Relaxed surfaces of Os2PtIr2 (P3m1)

Miller indices refer to the conventional cell with roughly a = 2.7 Å, c = 11.1 Å. A slab's termination, or an adsorbate's site, needn't be the most stable one. Unless it was free, the lattice is the bulk crystal's, which may come from another functional.

A (0001) slab (2 Ir, 2 Os and 1 Pt atoms), relaxed in RPBE with the first atom held:
5
Lattice="2.7681 0 0 -1.3841 2.3972 0 0 0 23.2183" pbc="T T F"
Os 0 1.598 11.635
Ir 1.384 0.799 7.213
Ir 0 0 9.441
Os 0 0 13.718
Pt 0 1.598 16.027

A (0001) slab with N added as an adsorbate (8 Ir, 1 N, 8 Os and 4 Pt atoms), relaxed in RPBE with the first 12 atoms held:
21
Lattice="5.5362 0 0 -2.7681 4.7945 0 0 0 23.2183" pbc="T T F"
Pt 0 1.598 5.941
Pt 2.768 1.598 5.941
Pt -1.384 3.995 5.941
Pt 1.384 3.995 5.941
Os 0 0 8.25
Os 2.768 0 8.25
Os -1.384 2.397 8.25
Os 1.384 2.397 8.25
Os 0 1.598 10.334
Os 2.768 1.598 10.334
Os -1.384 3.995 10.334
Os 1.384 3.995 10.334
Ir 2.768 0 12.482
Ir 1.39 2.401 12.53
Ir 4.146 2.401 12.53
Ir 2.768 4.787 12.53
Ir 2.768 3.196 14.728
Ir 1.349 0.819 14.839
Ir 4.187 0.819 14.839
Ir 0 3.156 14.839
N 2.768 0 15.943

A (0001) slab with N added as an adsorbate (8 Ir, 1 N, 8 Os and 4 Pt atoms), relaxed in RPBE with the first 12 atoms held:
21
Lattice="5.5362 0 0 -2.7681 4.7945 0 0 0 23.2183" pbc="T T F"
Pt 0 1.598 5.941
Pt 2.768 1.598 5.941
Pt -1.384 3.995 5.941
Pt 1.384 3.995 5.941
Os 0 0 8.25
Os 2.768 0 8.25
Os -1.384 2.397 8.25
Os 1.384 2.397 8.25
Os 0 1.598 10.334
Os 2.768 1.598 10.334
Os -1.384 3.995 10.334
Os 1.384 3.995 10.334
Ir 2.768 0 12.525
Ir 1.389 2.4 12.511
Ir 4.147 2.4 12.511
Ir 2.768 4.789 12.511
Ir 2.768 3.196 14.718
Ir 1.429 0.773 14.863
Ir 4.107 0.773 14.863
Ir 0 3.249 14.863
N 0 1.598 15.94

A (0001) slab with O added as an adsorbate (8 Ir, 1 O, 8 Os and 4 Pt atoms), relaxed in RPBE with the first 12 atoms held:
21
Lattice="5.5362 0 0 -2.7681 4.7945 0 0 0 23.2183" pbc="T T F"
Pt 0 1.598 5.941
Pt 2.768 1.598 5.941
Pt -1.384 3.995 5.941
Pt 1.384 3.995 5.941
Os 0 0 8.25
Os 2.768 0 8.25
Os -1.384 2.397 8.25
Os 1.384 2.397 8.25
Os 0 1.598 10.334
Os 2.768 1.598 10.334
Os -1.384 3.995 10.334
Os 1.384 3.995 10.334
Ir 2.768 0 12.521
Ir 1.387 2.399 12.511
Ir 4.149 2.399 12.511
Ir 2.768 4.791 12.511
Ir 2.768 3.196 14.722
Ir 1.457 0.757 14.832
Ir 4.08 0.757 14.832
Ir 0 3.28 14.832
O 0 1.598 15.996

A (0001) slab with O added as an adsorbate (8 Ir, 1 O, 8 Os and 4 Pt atoms), relaxed in RPBE with the first 12 atoms held:
21
Lattice="5.5362 0 0 -2.7681 4.7945 0 0 0 23.2183" pbc="T T F"
Pt 0 1.598 5.941
Pt 2.768 1.598 5.941
Pt -1.384 3.995 5.941
Pt 1.384 3.995 5.941
Os 0 0 8.25
Os 2.768 0 8.25
Os -1.384 2.397 8.25
Os 1.384 2.397 8.25
Os 0 1.598 10.334
Os 2.768 1.598 10.334
Os -1.384 3.995 10.334
Os 1.384 3.995 10.334
Ir 0 0 12.493
Ir -1.379 2.4 12.515
Ir 1.379 2.4 12.515
Ir 0 4.789 12.515
Ir 0 3.196 14.723
Ir 1.45 0.837 14.832
Ir 4.086 0.837 14.832
Ir 2.768 3.12 14.832
O 0 0 16.009
